Relaxed structures: I41/a CaWO4(101) on I-42d ZnCN2(110)

1 cell of CaWO4(101) on 1 of ZnCN2(110), with [010] along [001]; the film is strained by +4.4% and −0.9% in the plane and −1.3% along its normal. The learned potential PET-MAD placed the film on the substrate, for up to three pairs of terminations. DFT then relaxed up to 6 Å on each side of the interface, with the rest of the substrate held and the rest of the film rigid, and the same atoms of each slab alone.

The interface (12 C, 8 Ca, 24 N, 32 O, 8 W and 12 Zn atoms), relaxed in r2SCAN+rVV10:
96
Lattice="5.4492 0 0 2.7246 6.1467 0 0 0 50.4" pbc="T T F"
N 3.701 1.429 7.17
C 4.797 1.826 7.397
N 5.956 2.255 7.605
N 4.515 5.273 7.921
Zn 2.042 1.153 8.045
Zn 6.051 4.112 7.986
C 3.395 4.938 8.275
N 2.289 4.678 8.711
N 2.243 1.418 10.1
C 3.361 1.137 10.495
Zn 7.494 4.971 10.695
N 4.482 0.795 10.849
N 5.877 3.847 10.944
Zn 6.114 1.841 11.187
C 4.77 4.223 11.304
N 3.667 4.548 11.707
N 0.929 1.615 13.175
C 2.043 1.948 13.56
Zn 3.406 4.331 13.693
N 3.158 2.333 13.894
N 7.245 5.407 14.05
Zn 4.768 1.258 14.251
C 6.13 5.022 14.383
N 5.016 4.688 14.769
N 5.016 1.459 16.248
C 0.681 1.125 16.634
Zn 4.768 4.889 16.766
N 1.796 0.74 16.967
N 3.158 3.813 17.123
Zn 3.406 1.816 17.324
C 2.043 4.198 17.457
N 6.378 4.532 17.842
N 3.683 1.631 19.331
C 4.8 1.938 19.727
Zn 6.102 4.304 19.813
N 5.914 2.308 20.082
N 4.538 5.424 20.187
Zn 2.108 1.266 20.477
C 3.403 5.069 20.465
N 2.267 4.77 20.804
N 2.404 1.45 22.461
Zn 7.492 4.808 22.763
C 3.472 1.089 22.936
N 4.539 0.673 23.392
N 5.965 3.748 23.351
C 4.822 4.206 23.525
Zn 6.223 1.806 23.615
N 3.721 4.646 23.724
O 1.296 1.182 25.42
Ca 2.522 5.407 25.759
O 3.146 3.227 26.124
O 5.994 4.039 26.459
W 2.419 1.764 26.733
O 3.823 0.666 26.967
O 3.967 5.689 27.571
W 5.224 4.439 27.981
O 1.649 2.135 28.308
O 4.416 3.01 28.691
Ca 5.237 0.804 29.11
O 6.57 4.96 29.066
Ca 2.531 3.311 30.248
O 4.008 5.313 30.253
O 3.368 1.109 30.704
O 6.092 1.881 31.061
W 5.283 5.825 31.412
O 6.57 4.615 31.763
O 3.992 3.473 32.257
W 5.279 2.262 32.609
O 1.745 0.059 32.96
O 4.468 0.831 33.317
O 6.569 2.778 33.755
Ca 2.556 4.765 33.764
Ca 2.556 1.145 34.932
O 3.994 3.133 34.94
O 6.092 5.08 35.379
O 3.367 5.851 35.735
W 5.283 3.649 36.087
O 1.121 2.439 36.437
O 3.992 1.296 36.932
W 5.279 0.086 37.283
O 4.469 4.03 37.635
O 7.193 4.801 37.991
O 1.116 0.606 38.412
Ca 2.581 2.61 38.476
Ca 5.318 5.094 39.591
O 3.98 0.96 39.655
O 6.153 2.93 40.036
O 3.494 3.711 40.491
W 5.321 1.507 40.729
O 1.177 0.301 41.031
O 6.731 5.195 41.753
W 2.696 4.114 42.065
O 4.603 1.797 42.308
Ca 2.593 0.485 42.799
O 2.022 2.665 42.825
O 3.787 4.889 43.23

The strained slab of I41/a CaWO4(101) alone (8 Ca, 32 O and 8 W atoms), relaxed in r2SCAN+rVV10:
48
Lattice="5.4492 0 0 2.7246 6.1467 0 0 0 32" pbc="T T F"
O 1.305 1.048 7.121
O 3.07 3.26 7.54
Ca 2.501 5.441 7.537
O 5.934 4.123 8.056
W 2.396 1.808 8.294
O 3.809 0.723 8.595
O 3.906 5.635 9.311
W 5.212 4.43 9.628
O 1.603 2.204 9.867
O 4.385 2.995 10.305
O 6.558 4.972 10.704
Ca 5.225 0.831 10.762
Ca 2.516 3.317 11.877
O 3.993 5.311 11.925
O 3.357 1.122 12.356
O 6.081 1.893 12.713
W 5.273 5.837 13.065
O 6.56 4.628 13.415
O 3.982 3.485 13.909
W 5.268 2.275 14.261
O 1.734 0.072 14.612
O 4.458 0.844 14.969
O 6.558 2.79 15.408
Ca 2.546 4.778 15.416
Ca 2.546 1.157 16.584
O 3.983 3.146 16.593
O 6.082 5.092 17.031
O 3.357 5.864 17.388
W 5.273 3.661 17.739
O 1.111 2.451 18.09
O 3.982 1.309 18.584
W 5.268 0.098 18.936
O 4.459 4.042 19.287
O 7.183 4.814 19.644
O 1.106 0.618 20.064
Ca 2.57 2.623 20.129
Ca 5.308 5.106 21.244
O 3.97 0.972 21.308
O 6.143 2.942 21.688
O 3.483 3.724 22.143
W 5.311 1.519 22.382
O 1.166 0.313 22.684
O 6.72 5.207 23.406
W 2.686 4.127 23.718
O 4.593 1.81 23.96
Ca 2.583 0.498 24.451
O 2.012 2.678 24.478
O 3.777 4.902 24.882
